Relaxed surfaces of Nb2CuSi2 (Immm)

Miller indices refer to the conventional cell with roughly a = 3.7 Å, b = 5.2 Å, c = 7.7 Å. A slab's termination, or an adsorbate's site, needn't be the most stable one. Unless it was free, the lattice is the bulk crystal's, which may come from another functional.

A (112) slab (4 Cu, 8 Nb and 8 Si atoms), relaxed in r2SCAN:
20
Lattice="4.9574 0 0 -1.3055 6.2039 0 0 0 22.9445" pbc="T T F"
Si -0.558 5.225 7.315
Cu 0.687 1.2 7.925
Nb 3.321 2.905 7.984
Si 0.813 3.525 8.166
Nb 2.021 5.868 8.284
Si 2.064 1.461 9.767
Nb -0.415 5.277 10.052
Cu 1.992 3.725 10.283
Nb -0.42 2.182 10.453
Si 2.061 5.985 10.858
Si 3.435 3.955 12.086
Nb 2.264 1.555 12.491
Cu 4.81 0.012 12.662
Nb 0.954 4.664 12.892
Si -0.219 2.276 13.177
Nb 3.476 4.073 14.661
Si 1.032 0.212 14.778
Nb 3.481 0.832 14.96
Cu 1.158 2.537 15.019
Si 1.098 4.716 15.629

A (112) slab with O added as an adsorbate (4 Cu, 8 Nb, 1 O and 8 Si atoms), relaxed in r2SCAN with the first 11 atoms held:
21
Lattice="4.9574 0 0 -1.3055 6.2039 0 0 0 22.9445" pbc="T T F"
Si -0.558 5.225 6.065
Cu 0.687 1.2 6.675
Nb 3.321 2.905 6.734
Si 0.813 3.525 6.916
Nb 2.021 5.868 7.034
Si 2.064 1.461 8.517
Nb -0.415 5.277 8.802
Cu 1.992 3.725 9.033
Nb -0.42 2.182 9.203
Si 2.061 5.985 9.608
Si 3.435 3.955 10.836
Nb 2.27 1.566 11.212
Cu 4.808 0.002 11.388
Nb 0.966 4.627 11.634
Si -0.21 2.253 11.859
Si 1.093 0.191 13.389
Nb 3.556 3.992 13.538
Cu 1.189 2.554 13.664
Nb 3.563 0.918 13.822
Si 1.155 4.782 14.393
O 3.438 2.478 14.881
